Relaxed point defects in SiGe2 (P42/ncm)

Each is one defect in a periodic cell, named by the atoms that it adds and removes. Nearby atoms may have rearranged, and its site needn't be the most stable one. Unless it was free, the lattice is the bulk crystal's, which may come from another functional.

One Ge vacancy (Ge31Si16, charge +2), loosely relaxed in r2SCAN:
47
Lattice="-10.6455 0 0 0 -10.6455 0 -5.3228 -5.3228 9.5549" pbc="T T T"
Si -7.99 -2.648 0.014
Si -8.04 -8.016 0.055
Si -10.651 -5.366 0.095
Ge -1.834 -9.804 1.209
Ge -7.11 -9.781 1.344
Ge -3.549 -6.204 1.339
Ge -8.881 -0.877 1.332
Ge -3.592 -0.927 1.293
Ge -8.768 -6.145 1.443
Ge -1.803 -4.436 1.359
Ge -7.01 -4.349 1.386
Ge -9.735 -12.484 3.411
Ge -6.289 -8.794 3.414
Ge -4.482 -7.081 3.408
Ge -11.454 -3.627 3.434
Ge -4.391 -12.378 3.455
Ge -11.928 -9.283 3.49
Ge -6.132 -3.49 3.493
Si -8.151 -7.732 4.632
Si -7.926 -13.25 4.798
Si -10.628 -10.761 4.791
Si -5.331 -10.575 4.761
Si -2.747 -7.97 4.787
Si -10.431 -5.389 4.774
Si -5.255 -5.306 4.787
Si -13.245 -2.693 4.766
Ge -8.92 -9.601 5.998
Ge -12.436 -11.569 6.146
Ge -7.113 -11.406 6.104
Ge -3.553 -9.785 6.137
Ge -12.289 -6.255 6.057
Ge -7.043 -6.188 6.097
Ge -3.448 -4.462 6.099
Ge -8.735 -4.387 6.161
Ge -15.116 -14.188 8.196
Ge -9.822 -14.184 8.219
Ge -6.24 -12.379 8.21
Ge -9.789 -8.855 8.196
Ge -6.202 -7.18 8.199
Ge -11.537 -7.115 8.213
Ge -11.59 -12.403 8.273
Ge -15.07 -8.924 8.283
Si -8.029 -13.272 9.518
Si -10.629 -10.632 9.549
Si -7.994 -8.017 9.528
Si -5.337 -5.356 9.499
Si -10.681 -5.319 9.534

One Ge vacancy (Ge31Si16, charge -2), loosely relaxed in r2SCAN:
47
Lattice="-10.6455 0 0 0 -10.6455 0 -5.3228 -5.3228 9.5549" pbc="T T T"
Si -8.084 -7.888 0.036
Si -5.343 -5.298 0.004
Si -7.989 -2.677 0.019
Si -2.674 -2.694 0
Si -10.569 -5.413 0.083
Ge -1.823 -9.783 1.347
Ge -7.157 -9.724 1.304
Ge -3.566 -6.209 1.331
Ge -1.751 -4.478 1.338
Ge -8.901 -0.886 1.318
Ge -3.582 -0.901 1.305
Ge -7.13 -4.464 1.366
Ge -8.905 -6.295 1.722
Ge -11.345 -8.724 3.275
Ge -9.761 -12.463 3.444
Ge -6.423 -8.732 3.44
Ge -4.458 -7.119 3.432
Ge -4.406 -12.407 3.451
Ge -11.376 -3.776 3.47
Ge -6.172 -3.531 3.455
Si -10.709 -10.611 4.671
Si -5.37 -10.562 4.745
Si -13.239 -8.072 4.665
Si -8.39 -7.583 4.677
Si -7.945 -13.261 4.814
Si -10.278 -5.687 4.807
Si -5.256 -5.321 4.793
Si -13.212 -2.747 4.754
Ge -8.962 -9.609 5.986
Ge -12.297 -6.313 6.04
Ge -12.411 -11.556 6.078
Ge -7.137 -11.411 6.115
Ge -3.533 -9.779 6.07
Ge -7.045 -6.182 6.133
Ge -3.434 -4.5 6.114
Ge -8.781 -4.393 6.184
Ge -15.112 -14.185 8.194
Ge -9.831 -14.157 8.242
Ge -11.6 -12.387 8.231
Ge -6.26 -12.386 8.207
Ge -9.793 -8.859 8.209
Ge -6.199 -7.163 8.215
Ge -11.556 -7.112 8.217
Ge -15.065 -8.936 8.251
Si -10.694 -15.961 9.55
Si -5.378 -5.328 9.524
Si -8.023 -13.318 9.554

One Ge vacancy (Ge31Si16, charge -4), loosely relaxed in r2SCAN:
47
Lattice="-10.6455 0 0 0 -10.6455 0 -5.3228 -5.3228 9.5549" pbc="T T T"
Si -0.039 -10.635 0.011
Si -2.695 -8.017 0.006
Si -5.354 -5.297 0.012
Si -8.085 -7.855 0.111
Si -10.588 -5.367 0.097
Ge -7.112 -9.704 1.341
Ge -3.559 -6.203 1.331
Ge -7.187 -4.484 1.348
Ge -1.768 -4.418 1.346
Ge -8.873 -0.868 1.336
Ge -3.588 -0.878 1.321
Ge -1.797 -9.759 1.421
Ge -9.027 -6.287 1.8
Ge -11.288 -8.625 3.341
Ge -9.77 -12.425 3.448
Ge -4.442 -7.126 3.448
Ge -6.206 -3.55 3.42
Ge -4.426 -12.433 3.453
Ge -6.323 -8.817 3.527
Ge -11.445 -3.7 3.518
Si -10.336 -5.758 4.45
Si -8.265 -7.772 4.594
Si -10.656 -10.568 4.723
Si -13.239 -8.042 4.708
Si -7.983 -13.313 4.794
Si -5.332 -10.643 4.775
Si -5.284 -5.314 4.788
Si -13.262 -2.692 4.768
Ge -8.838 -9.664 6.026
Ge -12.256 -6.231 5.969
Ge -8.919 -4.508 6.028
Ge -12.393 -11.528 6.098
Ge -7.104 -11.52 6.137
Ge -3.531 -9.767 6.09
Ge -7.08 -6.244 6.085
Ge -3.466 -4.48 6.125
Ge -9.807 -14.173 8.174
Ge -6.228 -12.408 8.247
Ge -9.789 -8.858 8.2
Ge -11.561 -7.087 8.167
Ge -6.224 -7.096 8.208
Ge -15.08 -14.172 8.251
Ge -11.598 -12.402 8.254
Ge -15.107 -8.895 8.252
Si -10.692 -15.949 9.532
Si -13.313 -7.979 9.55
Si -8.013 -7.98 9.55

One Ge vacancy (Ge31Si16, charge +1, atomic moments summing to 0.5 μB), loosely relaxed in r2SCAN:
47
Lattice="-10.6455 0 0 0 -10.6455 0 -5.3228 -5.3228 9.5549" pbc="T T T"
Si -8.039 -7.972 0.026
Si -7.988 -2.655 0.014
Si -10.616 -5.372 0.07
Ge -1.824 -9.79 1.205
Ge -7.13 -9.749 1.332
Ge -3.546 -6.196 1.341
Ge -8.882 -0.878 1.33
Ge -3.583 -0.92 1.293
Ge -1.765 -4.451 1.357
Ge -7.044 -4.384 1.369
Ge -8.795 -6.182 1.482
Ge -9.738 -12.506 3.412
Ge -6.393 -8.732 3.433
Ge -4.503 -7.08 3.409
Ge -4.387 -12.381 3.457
Ge -11.922 -9.27 3.487
Ge -11.389 -3.74 3.467
Ge -6.144 -3.496 3.474
Si -5.361 -10.55 4.743
Si -8.309 -7.61 4.682
Si -7.929 -13.252 4.801
Si -10.625 -10.757 4.78
Si -2.75 -7.966 4.782
Si -10.299 -5.599 4.784
Si -5.258 -5.297 4.79
Si -13.212 -2.729 4.752
Ge -8.931 -9.582 6.005
Ge -12.435 -11.576 6.125
Ge -7.125 -11.4 6.098
Ge -3.562 -9.789 6.12
Ge -12.262 -6.265 6.059
Ge -7.038 -6.163 6.128
Ge -3.43 -4.479 6.1
Ge -8.754 -4.382 6.172
Ge -15.104 -14.178 8.182
Ge -9.815 -14.164 8.223
Ge -6.24 -12.373 8.192
Ge -9.788 -8.85 8.21
Ge -6.193 -7.163 8.201
Ge -11.538 -7.109 8.228
Ge -11.575 -12.395 8.252
Ge -15.07 -8.911 8.268
Si -10.68 -15.946 9.544
Si -8.023 -13.265 9.519
Si -7.978 -8.018 9.539
Si -5.323 -5.342 9.5
Si -10.632 -10.625 9.553

One Ge vacancy (Ge31Si16, charge -1, atomic moments summing to 0.5 μB), loosely relaxed in r2SCAN:
47
Lattice="-10.6455 0 0 0 -10.6455 0 -5.3228 -5.3228 9.5549" pbc="T T T"
Si -8.054 -7.976 0.023
Si -2.691 -8.005 0.014
Si -10.635 -5.37 0.044
Si -5.333 -5.319 0.009
Si -8.003 -2.658 0.017
Ge -7.151 -9.759 1.34
Ge -3.56 -6.22 1.344
Ge -8.917 -0.885 1.337
Ge -3.593 -0.91 1.303
Ge -1.846 -9.798 1.371
Ge -1.778 -4.468 1.353
Ge -7.082 -4.409 1.375
Ge -8.856 -6.211 1.477
Ge -11.347 -8.749 3.26
Ge -4.454 -7.13 3.437
Ge -9.773 -12.465 3.45
Ge -4.407 -12.394 3.459
Ge -6.418 -8.727 3.453
Ge -11.383 -3.76 3.471
Ge -6.161 -3.523 3.487
Si -13.226 -8.083 4.643
Si -10.727 -10.617 4.662
Si -8.363 -7.601 4.74
Si -7.951 -13.252 4.812
Si -5.368 -10.554 4.764
Si -10.269 -5.634 4.812
Si -5.249 -5.335 4.796
Si -13.214 -2.737 4.761
Ge -8.989 -9.635 5.995
Ge -12.287 -6.327 6.013
Ge -12.41 -11.556 6.089
Ge -7.142 -11.407 6.115
Ge -3.525 -9.77 6.069
Ge -3.427 -4.499 6.107
Ge -7.034 -6.173 6.157
Ge -8.76 -4.381 6.195
Ge -15.123 -14.203 8.195
Ge -11.593 -12.404 8.234
Ge -6.264 -12.398 8.207
Ge -15.07 -8.916 8.236
Ge -9.804 -8.869 8.212
Ge -6.199 -7.155 8.233
Ge -11.563 -7.116 8.204
Ge -9.818 -14.169 8.257
Si -5.394 -5.322 9.549
Si -8.009 -8.019 9.551
Si -10.703 -5.33 9.552

One Ge vacancy (Ge31Si16, charge -3, atomic moments summing to 0.5 μB), loosely relaxed in r2SCAN:
47
Lattice="-10.6455 0 0 0 -10.6455 0 -5.3228 -5.3228 9.5549" pbc="T T T"
Si -0.045 -10.637 -0.001
Si -5.358 -5.295 0.013
Si -7.989 -2.661 0.002
Si -2.689 -2.672 0.001
Si -8.098 -7.861 0.089
Si -10.587 -5.381 0.071
Ge -7.14 -9.707 1.327
Ge -3.569 -6.208 1.327
Ge -1.767 -4.448 1.333
Ge -8.886 -0.873 1.329
Ge -3.591 -0.885 1.316
Ge -1.816 -9.766 1.384
Ge -7.172 -4.471 1.359
Ge -9.012 -6.267 1.764
Ge -11.321 -8.664 3.3
Ge -9.768 -12.444 3.443
Ge -4.451 -7.123 3.441
Ge -6.189 -3.542 3.436
Ge -4.419 -12.418 3.455
Ge -6.373 -8.774 3.489
Ge -11.412 -3.741 3.484
Si -10.269 -5.754 4.572
Si -10.679 -10.581 4.693
Si -13.24 -8.057 4.682
Si -8.273 -7.715 4.711
Si -7.967 -13.292 4.802
Si -5.354 -10.602 4.76
Si -5.262 -5.315 4.792
Si -13.235 -2.718 4.755
Ge -8.895 -9.667 6.031
Ge -12.252 -6.276 5.983
Ge -12.401 -11.538 6.085
Ge -7.117 -11.479 6.125
Ge -3.533 -9.771 6.076
Ge -7.042 -6.199 6.138
Ge -8.854 -4.463 6.091
Ge -3.434 -4.491 6.119
Ge -15.094 -14.18 8.224
Ge -9.826 -14.168 8.196
Ge -11.61 -12.391 8.247
Ge -6.243 -12.403 8.223
Ge -15.086 -8.907 8.245
Ge -9.796 -8.86 8.212
Ge -11.558 -7.095 8.184
Ge -6.209 -7.125 8.23
Si -10.699 -15.951 9.541
Si -8.026 -13.329 9.548

One Si vacancy (Ge32Si15, charge +2), loosely relaxed in r2SCAN:
47
Lattice="-10.6455 0 0 0 -10.6455 0 -5.3228 -5.3228 9.5549" pbc="T T T"
Si -8.054 -8.035 0.023
Si -2.566 -2.546 0.012
Ge -8.881 -6.196 1.314
Ge -3.537 -6.182 1.343
Ge -7.091 -4.465 1.319
Ge -1.777 -4.414 1.315
Ge -7.105 -9.768 1.364
Ge -8.726 -1.021 1.404
Ge -3.635 -0.902 1.377
Ge -2.078 -9.616 1.533
Ge -9.861 -12.44 3.425
Ge -11.428 -8.863 3.444
Ge -9.695 -7.075 3.446
Ge -4.446 -7.119 3.413
Ge -11.567 -3.591 3.438
Ge -6.214 -3.573 3.411
Ge -4.467 -12.46 3.472
Ge -6.202 -8.883 3.463
Si -2.673 -8.032 4.733
Si -5.334 -5.345 4.749
Si -7.995 -2.669 4.72
Si -10.643 -10.657 4.812
Si -5.325 -10.669 4.785
Si -7.936 -7.98 4.834
Si -10.641 -5.339 4.764
Si -2.674 -2.678 4.795
Ge -7.11 -11.572 6.085
Ge -12.44 -11.539 6.122
Ge -8.84 -9.78 6.114
Ge -3.553 -9.787 6.102
Ge -12.395 -6.27 6.079
Ge -3.535 -4.529 6.072
Ge -8.888 -4.424 6.08
Ge -7.094 -6.142 6.172
Ge -15.112 -14.281 8.163
Ge -9.818 -14.168 8.182
Ge -6.198 -12.461 8.179
Ge -11.58 -12.425 8.209
Ge -15.129 -8.785 8.175
Ge -9.691 -8.827 8.221
Ge -11.499 -7.116 8.171
Ge -6.023 -6.722 8.384
Si -8.025 -13.284 9.495
Si -10.627 -10.632 9.529
Si -5.339 -10.622 9.517
Si -13.281 -8.048 9.469
Si -10.678 -5.312 9.537

One Si vacancy (Ge32Si15, charge +4), relaxed in r2SCAN:
47
Lattice="-10.6455 0 0 0 -10.6455 0 -5.3228 -5.3228 9.5549" pbc="T T T"
Si -0.019 -5.31 0.019
Si -8.014 -7.992 0.065
Si -2.657 -2.625 0.068
Ge -3.54 -6.184 1.34
Ge -7.119 -4.426 1.323
Ge -7.061 -9.772 1.384
Ge -8.875 -6.175 1.354
Ge -1.788 -4.436 1.36
Ge -3.621 -0.861 1.378
Ge -2.08 -9.585 1.586
Ge -8.592 -1.051 1.576
Ge -4.423 -7.122 3.416
Ge -6.215 -3.545 3.404
Ge -4.462 -12.454 3.46
Ge -9.864 -12.441 3.475
Ge -11.41 -8.864 3.47
Ge -6.178 -8.862 3.468
Ge -9.708 -7.066 3.458
Ge -11.562 -3.597 3.456
Si -2.658 -8.019 4.749
Si -5.323 -5.33 4.714
Si -10.634 -10.654 4.841
Si -5.315 -10.661 4.78
Si -7.955 -8.001 4.801
Si -10.635 -5.331 4.778
Si -7.975 -2.655 4.751
Si -2.674 -2.672 4.796
Ge -12.423 -11.553 6.136
Ge -7.112 -11.528 6.089
Ge -8.842 -9.763 6.133
Ge -3.516 -9.806 6.078
Ge -12.379 -6.261 6.086
Ge -7.109 -6.108 6.077
Ge -3.536 -4.544 6.064
Ge -8.895 -4.408 6.09
Ge -14.944 -13.904 7.983
Ge -6.374 -7.352 7.988
Ge -9.79 -14.165 8.194
Ge -11.547 -12.425 8.222
Ge -6.208 -12.375 8.175
Ge -15.124 -8.906 8.161
Ge -9.764 -8.843 8.225
Ge -11.529 -7.086 8.192
Si -10.654 -15.949 9.523
Si -7.991 -13.3 9.497
Si -10.648 -10.633 9.549
Si -13.34 -7.967 9.479

One Si vacancy (Ge32Si15, charge -2), loosely relaxed in r2SCAN:
47
Lattice="-10.6455 0 0 0 -10.6455 0 -5.3228 -5.3228 9.5549" pbc="T T T"
Si -2.655 -7.96 0.022
Si -8.038 -2.659 0.038
Si -5.328 -10.628 0.075
Ge -1.377 -9.754 1.144
Ge -9.23 -0.862 1.222
Ge -8.911 -6.26 1.324
Ge -3.536 -6.175 1.327
Ge -7.139 -4.46 1.334
Ge -1.757 -4.386 1.315
Ge -3.413 -11.394 1.354
Ge -7.223 -9.872 1.376
Ge -9.766 -12.452 3.434
Ge -4.406 -12.412 3.398
Ge -11.524 -8.869 3.404
Ge -6.214 -8.867 3.405
Ge -4.418 -7.102 3.427
Ge -6.196 -3.551 3.421
Ge -9.756 -7.106 3.472
Ge -11.537 -3.565 3.472
Si -5.308 -10.643 4.744
Si -10.635 -10.648 4.766
Si -13.279 -8 4.764
Si -7.952 -7.973 4.792
Si -10.633 -5.333 4.813
Si -5.293 -5.323 4.754
Si -7.977 -2.675 4.775
Si -2.688 -2.691 4.8
Ge -12.414 -11.546 6.099
Ge -7.097 -11.515 6.081
Ge -8.858 -9.758 6.092
Ge -3.522 -9.783 6.084
Ge -12.423 -6.22 6.145
Ge -7.045 -6.206 6.139
Ge -8.841 -4.45 6.139
Ge -3.568 -4.459 6.186
Ge -11.649 -12.453 8.23
Ge -6.242 -12.423 8.157
Ge -15.088 -8.836 8.17
Ge -9.709 -8.821 8.236
Ge -4.812 -14.512 8.349
Ge -9.801 -14.152 8.262
Ge -11.534 -7.102 8.257
Ge -5.943 -6.781 8.279
Si -13.49 -13.46 9.539
Si -10.669 -10.638 9.55
Si -5.324 -10.636 9.511
Si -7.862 -7.841 9.535

One Si vacancy (Ge32Si15, charge -4), loosely relaxed in r2SCAN:
47
Lattice="-10.6455 0 0 0 -10.6455 0 -5.3228 -5.3228 9.5549" pbc="T T T"
Si -5.317 -10.636 0.037
Si -2.608 -8.024 0.021
Si -5.349 -5.326 0.005
Si -8.058 -2.601 0.041
Ge -1.293 -9.937 0.976
Ge -9.203 -0.704 1.135
Ge -8.894 -6.219 1.32
Ge -3.539 -6.234 1.32
Ge -7.136 -4.419 1.334
Ge -1.795 -4.418 1.323
Ge -7.15 -9.785 1.353
Ge -3.453 -0.803 1.362
Ge -11.554 -8.914 3.301
Ge -9.731 -12.408 3.361
Ge -4.431 -12.426 3.408
Ge -6.201 -8.858 3.425
Ge -9.775 -7.123 3.436
Ge -11.527 -3.533 3.448
Ge -4.415 -7.095 3.463
Ge -6.205 -3.575 3.46
Si -10.643 -10.642 4.725
Si -5.306 -10.646 4.768
Si -13.255 -8.029 4.754
Si -7.976 -7.967 4.782
Si -10.632 -5.326 4.776
Si -5.308 -5.342 4.829
Si -7.99 -2.658 4.77
Si -2.685 -2.695 4.795
Ge -12.4 -11.546 6.09
Ge -7.097 -11.513 6.116
Ge -8.883 -9.758 6.084
Ge -3.529 -9.77 6.128
Ge -12.419 -6.221 6.108
Ge -8.84 -4.455 6.11
Ge -7.077 -6.248 6.196
Ge -3.551 -4.446 6.22
Ge -11.57 -12.431 8.22
Ge -6.183 -12.434 8.181
Ge -9.797 -8.853 8.235
Ge -15.153 -8.78 8.216
Ge -11.572 -7.081 8.245
Ge -9.757 -14.176 8.252
Ge -6.143 -6.767 8.444
Ge -15.295 -14.506 8.493
Si -13.374 -13.351 9.526
Si -5.334 -10.62 9.523
Si -8.004 -7.945 9.54

One Si vacancy (Ge32Si15, charge +1, atomic moments summing to 0.5 μB), loosely relaxed in r2SCAN:
47
Lattice="-10.6455 0 0 0 -10.6455 0 -5.3228 -5.3228 9.5549" pbc="T T T"
Si -8.07 -8.045 0.026
Si -2.592 -2.556 0.023
Ge -1.824 -9.772 1.322
Ge -8.89 -6.208 1.337
Ge -3.548 -6.19 1.343
Ge -7.103 -4.467 1.325
Ge -1.788 -4.422 1.311
Ge -7.095 -9.768 1.371
Ge -8.716 -1.03 1.398
Ge -3.593 -0.874 1.38
Ge -9.867 -12.433 3.421
Ge -11.496 -8.869 3.401
Ge -4.443 -7.106 3.426
Ge -11.575 -3.591 3.437
Ge -6.215 -3.566 3.413
Ge -4.465 -12.445 3.453
Ge -6.201 -8.869 3.471
Ge -9.728 -7.103 3.461
Si -2.659 -8.015 4.734
Si -7.997 -2.656 4.718
Si -2.683 -13.312 4.793
Si -5.313 -10.66 4.783
Si -10.647 -10.632 4.784
Si -7.938 -7.967 4.844
Si -10.645 -5.337 4.769
Si -5.333 -5.335 4.759
Ge -7.094 -11.566 6.085
Ge -12.429 -11.529 6.114
Ge -8.842 -9.784 6.103
Ge -3.541 -9.768 6.1
Ge -12.405 -6.257 6.089
Ge -3.534 -4.511 6.083
Ge -8.895 -4.407 6.088
Ge -7.096 -6.126 6.19
Ge -15.158 -14.325 8.192
Ge -9.814 -14.156 8.205
Ge -6.238 -12.471 8.196
Ge -11.593 -12.426 8.21
Ge -15.157 -8.777 8.17
Ge -9.7 -8.836 8.21
Ge -11.497 -7.111 8.176
Ge -6.035 -6.665 8.435
Si -10.638 -10.633 9.536
Si -5.337 -10.632 9.518
Si -13.287 -8.06 9.461
Si -10.661 -15.964 9.552
Si -8.027 -13.303 9.553

One Si vacancy (Ge32Si15, charge -1, atomic moments summing to 0.5 μB), loosely relaxed in r2SCAN:
47
Lattice="-10.6455 0 0 0 -10.6455 0 -5.3228 -5.3228 9.5549" pbc="T T T"
Si -8.12 -8.104 0.007
Si -2.682 -7.991 0.049
Si -5.314 -10.638 0.054
Ge -1.459 -9.775 1.195
Ge -8.906 -6.244 1.332
Ge -3.552 -6.178 1.329
Ge -7.139 -4.455 1.327
Ge -1.776 -4.399 1.299
Ge -9.008 -0.881 1.291
Ge -3.446 -11.405 1.379
Ge -7.141 -9.811 1.379
Ge -9.819 -12.43 3.431
Ge -4.428 -12.421 3.404
Ge -11.545 -8.859 3.412
Ge -6.199 -8.867 3.446
Ge -4.426 -7.095 3.432
Ge -11.562 -3.571 3.448
Ge -6.207 -3.549 3.408
Ge -9.764 -7.111 3.469
Si -7.992 -2.662 4.74
Si -5.305 -10.658 4.763
Si -10.646 -10.627 4.776
Si -13.293 -7.994 4.769
Si -7.955 -7.979 4.802
Si -10.644 -5.327 4.791
Si -5.318 -5.32 4.752
Si -2.697 -2.681 4.796
Ge -7.085 -11.554 6.088
Ge -12.418 -11.542 6.102
Ge -8.846 -9.775 6.103
Ge -3.523 -9.779 6.086
Ge -12.419 -6.219 6.13
Ge -7.082 -6.182 6.135
Ge -8.869 -4.428 6.114
Ge -3.564 -4.478 6.155
Ge -9.802 -14.158 8.244
Ge -6.257 -12.481 8.193
Ge -11.626 -12.447 8.217
Ge -15.128 -8.83 8.157
Ge -9.706 -8.823 8.228
Ge -11.522 -7.099 8.229
Ge -4.69 -14.505 8.335
Ge -5.974 -6.761 8.279
Si -5.334 -10.651 9.508
Si -10.67 -10.632 9.541
Si -13.347 -8.002 9.535
Si -7.877 -7.836 9.551

One Si vacancy (Ge32Si15, charge -3, atomic moments summing to 0.6 μB), loosely relaxed in r2SCAN:
47
Lattice="-10.6455 0 0 0 -10.6455 0 -5.3228 -5.3228 9.5549" pbc="T T T"
Si -2.643 -7.987 0.03
Si -5.349 -5.318 0.001
Si -8.047 -2.625 0.049
Si -5.32 -10.629 0.053
Ge -1.37 -9.836 1.083
Ge -9.211 -0.77 1.178
Ge -8.9 -6.242 1.32
Ge -3.54 -6.195 1.325
Ge -7.139 -4.44 1.334
Ge -1.771 -4.401 1.317
Ge -7.176 -9.836 1.372
Ge -3.439 -0.776 1.358
Ge -9.74 -12.43 3.392
Ge -4.421 -12.417 3.405
Ge -11.544 -8.892 3.362
Ge -6.2 -8.861 3.414
Ge -9.771 -7.116 3.448
Ge -4.412 -7.096 3.445
Ge -6.2 -3.562 3.439
Ge -11.527 -3.546 3.458
Si -10.636 -10.65 4.746
Si -5.307 -10.644 4.76
Si -13.268 -8.012 4.765
Si -7.967 -7.974 4.777
Si -10.633 -5.331 4.792
Si -5.3 -5.332 4.788
Si -7.984 -2.667 4.771
Si -2.684 -2.692 4.794
Ge -12.408 -11.545 6.095
Ge -7.095 -11.52 6.101
Ge -8.868 -9.76 6.087
Ge -3.525 -9.776 6.11
Ge -12.418 -6.22 6.128
Ge -8.842 -4.453 6.122
Ge -7.066 -6.231 6.153
Ge -3.556 -4.453 6.196
Ge -11.613 -12.441 8.225
Ge -6.214 -12.44 8.175
Ge -15.118 -8.806 8.195
Ge -9.749 -8.836 8.232
Ge -9.78 -14.161 8.253
Ge -11.552 -7.092 8.254
Ge -6.041 -6.77 8.34
Ge -4.731 -14.528 8.417
Si -13.428 -13.414 9.541
Si -5.327 -10.632 9.514
Si -7.928 -7.89 9.537

One interstitial Ge atom (Ge33Si16, charge +2), loosely relaxed in r2SCAN:
49
Lattice="-10.6455 0 0 0 -10.6455 0 -5.3228 -5.3228 9.5549" pbc="T T T"
Si -10.607 -10.636 0.026
Si -5.317 -10.627 0.014
Si -7.96 -7.992 0.024
Si -2.624 -7.965 0.024
Si -10.635 -5.336 0.033
Si -7.969 -2.636 0.017
Ge -3.641 -6.164 1.284
Ge -1.796 -4.293 1.277
Ge -7.078 -9.762 1.362
Ge -1.745 -9.771 1.365
Ge -8.811 -6.201 1.366
Ge -7.085 -4.4 1.36
Ge -8.83 -0.868 1.361
Ge -3.543 -0.852 1.357
Ge -11.989 -6.538 2.656
Ge -4.37 -12.464 3.436
Ge -6.129 -8.941 3.45
Ge -4.411 -7.131 3.444
Ge -6.124 -3.573 3.439
Ge -11.46 -3.533 3.445
Ge -9.646 -12.463 3.451
Ge -11.418 -9.03 3.513
Ge -9.544 -7.181 3.514
Si -5.24 -10.704 4.788
Si -13.232 -8.005 4.788
Si -10.58 -5.365 4.792
Si -5.251 -5.341 4.788
Si -13.251 -2.693 4.79
Si -7.885 -2.707 4.79
Si -10.525 -10.766 4.871
Si -7.82 -8.07 4.882
Ge -12.371 -11.569 6.135
Ge -7.014 -11.577 6.143
Ge -3.487 -9.814 6.134
Ge -12.379 -6.21 6.146
Ge -7.017 -6.219 6.138
Ge -8.776 -4.457 6.138
Ge -3.487 -4.458 6.126
Ge -8.772 -9.826 6.168
Ge -15.049 -14.195 8.244
Ge -9.743 -14.185 8.243
Ge -11.511 -12.433 8.238
Ge -6.159 -12.442 8.236
Ge -15.054 -8.861 8.245
Ge -9.758 -8.839 8.201
Ge -11.514 -7.086 8.233
Ge -6.153 -7.087 8.236
Si -10.706 -10.59 9.5
Si -8.007 -7.875 9.489

One interstitial Ge atom (Ge33Si16, charge +4), relaxed in r2SCAN:
49
Lattice="-10.6455 0 0 0 -10.6455 0 -5.3228 -5.3228 9.5549" pbc="T T T"
Si -10.646 -10.633 0.025
Si -8.002 -7.987 0.029
Si -5.305 -10.622 0.051
Si -2.719 -7.954 0.061
Si -10.676 -5.265 0.062
Si -5.352 -5.326 0.061
Si -8.009 -2.678 0.05
Si -2.663 -2.633 0.062
Ge -7.092 -9.743 1.447
Ge -1.78 -9.708 1.375
Ge -8.923 -6.204 1.377
Ge -3.565 -6.171 1.394
Ge -7.134 -4.464 1.372
Ge -1.813 -4.419 1.394
Ge -8.891 -0.893 1.449
Ge -3.521 -0.85 1.374
Ge -4.448 -12.424 3.431
Ge -4.454 -7.102 3.442
Ge -11.531 -3.533 3.443
Ge -6.21 -3.537 3.43
Ge -9.799 -12.431 3.517
Ge -11.524 -8.863 3.456
Ge -6.201 -8.834 3.515
Ge -9.771 -7.111 3.454
Si -13.286 -13.263 4.753
Si -5.321 -10.655 4.775
Si -10.663 -10.628 4.808
Si -8.003 -7.968 4.806
Si -2.696 -8.028 4.752
Si -10.599 -5.289 4.751
Si -5.37 -5.345 4.751
Si -7.976 -2.662 4.776
Ge -3.579 -4.408 6.042
Ge -7.126 -11.502 6.126
Ge -12.37 -6.258 6.076
Ge -12.446 -11.506 6.182
Ge -8.868 -9.762 6.155
Ge -3.551 -9.78 6.165
Ge -7.127 -6.185 6.181
Ge -8.849 -4.432 6.166
Ge -4.601 -14.028 8.126
Ge -9.799 -14.151 8.214
Ge -11.541 -12.415 8.21
Ge -6.345 -12.284 8.227
Ge -9.719 -8.913 8.242
Ge -15.126 -8.831 8.213
Ge -11.465 -7.163 8.204
Ge -6.222 -7.094 8.208
Ge -13.41 -5.237 8.529

One interstitial Ge atom (Ge33Si16, charge -2), loosely relaxed in r2SCAN:
49
Lattice="-10.6455 0 0 0 -10.6455 0 -5.3228 -5.3228 9.5549" pbc="T T T"
Si -2.787 -7.96 0.132
Si -5.326 -5.387 0.12
Si -10.676 -5.202 0.131
Si -2.6 -2.664 0.121
Ge -1.721 -9.791 1.285
Ge -7.091 -9.741 1.329
Ge -8.842 -6.262 1.285
Ge -7.162 -4.394 1.298
Ge -8.886 -0.893 1.329
Ge -3.587 -0.826 1.297
Ge -3.59 -6.207 1.527
Ge -1.782 -4.401 1.528
Ge -4.449 -12.382 3.415
Ge -11.551 -8.883 3.42
Ge -9.747 -7.083 3.42
Ge -6.249 -3.537 3.416
Ge -9.783 -12.428 3.489
Ge -6.2 -8.849 3.489
Ge -4.446 -7.066 3.626
Ge -11.565 -3.54 3.623
Si -7.986 -13.307 4.814
Si -2.721 -13.219 4.842
Si -10.661 -10.626 4.803
Si -5.32 -10.644 4.816
Si -13.289 -8.043 4.84
Si -8.001 -7.966 4.802
Si -10.588 -5.343 4.838
Si -5.411 -5.263 4.844
Ge -7.131 -11.497 6.118
Ge -8.865 -9.761 6.103
Ge -12.41 -11.486 6.18
Ge -3.557 -9.788 6.176
Ge -12.161 -6.469 6.193
Ge -7.146 -6.216 6.182
Ge -8.845 -4.424 6.171
Ge -3.868 -4.116 6.182
Ge -13.367 -5.273 7.966
Ge -4.817 -13.816 8.179
Ge -11.231 -7.398 8.192
Ge -9.819 -14.168 8.257
Ge -11.559 -12.419 8.252
Ge -15.111 -8.814 8.259
Ge -6.216 -7.076 8.251
Ge -6.513 -12.124 8.367
Ge -9.527 -9.106 8.352
Si -13.393 -13.427 9.396
Si -13.258 -7.909 9.438
Si -10.72 -5.375 9.44
Si -15.848 -5.243 9.395
